InPd4BiSb2 (Cm)

InPd4BiSb2 was derived from InPd4Sb3 (Imm2; itself a constructed crystal) by replacing 33.3% of the Sb by Bi in an ordered pattern, then rearranging the In and Sb atoms into a pattern of space group Cm.

Structure relaxed by r2SCAN in our DFT code. Also run on that structure: the hybrid HSE06 (our DFT code). Relaxed separately: PBEsol (our DFT code).

Computing times, on virtual CPUs of a shared AMD EPYC server
Method | k-points | One run
r2SCAN (our DFT code) | 6×6×5 | 3.9 min on 2 CPUs
r2SCAN (VASP) | 6×6×5 | not given
PBEsol (our DFT code) | 6×6×5 | 2.8 min on 2 CPUs
HSE06 (our DFT code) | 6×6×5 | 1.9 min on 16 CPUs
HISS (our DFT code) | 6×6×5 | 2.2 min on 16 CPUs
PBEsol+DMFT (w2dynamics) | 6×6×4 | not given
One run is the wall time to compute the 16-atom cell from scratch, at fixed geometry with those k-points, plus any analysis of its bands, orbitals and charges, which differs between methods. DMFT's k-points and times are for primitive cells, which can have fewer atoms, and one run covers its bands and all the iterations of its loop.

HSE06 tends to make a metal's bands too wide and its moments too large, so a GGA is often nearer to measurement. The density of states is a broadened average over interpolated bands, and can be 20% or more from the value at the Fermi level itself. The k-mesh alone can make changes of about 3% in the density of states, so its trend here is hardly resolved.

{"space_group": "Cm (No. 8)", "abc_angstrom": [8.2, 11.447, 8.194], "angles": [90, 119.71, 90], "sites": [["Pd", "4b", 0.4898, 0.1303, 0.5186], ["Pd", "4b", 0.4848, 0.3715, 0.0079], ["Pd", "4b", 0.0041, 0.1244, 0.4987], ["Pd", "4b", 0.0008, 0.3766, 0.9956], ["Sb", "2a", 0.3268, 0, 0.6677], ["Sb", "2a", 0.8298, 0, 0.1741], ["Bi", "2a", 0.8243, 0, 0.6664], ["Bi", "2a", 0.3299, 0, 0.1804], ["In", "4b", 0.1615, 0.2593, 0.3367], ["Sb", "4b", 0.1622, 0.2404, 0.8397]]}

Method | Formation energy (eV/atom) | Volume per atom (Å³) | Density of states within 0.4 eV of E_F (states/eV per atom)
r2SCAN | −0.435 | 20.88 | 0.43
HSE06 | n/a | n/a | 0.35
PBEsol | −0.431 | 20.42 | 0.46

It has no band gap in r2SCAN. It has none in HSE06 or HISS either. Dynamical mean-field theory (PBEsol+DMFT in w2dynamics; U = 5.1 eV and J = 0.7 eV on Pd d; a static U of 2 eV on Sb p) describes the paramagnet at 600 K. Such results depend on U and J, and some true Mott insulators stay metals. The paramagnet is a Fermi liquid. It has a mass enhancement of 1.0 and no large unscreened d moment.

At 0 K, the machine-learned potential PET-OMat-S finds no imaginary vibration at the zone centre. In r2SCAN another ordering, of space group Cc, lies 4 meV/atom lower.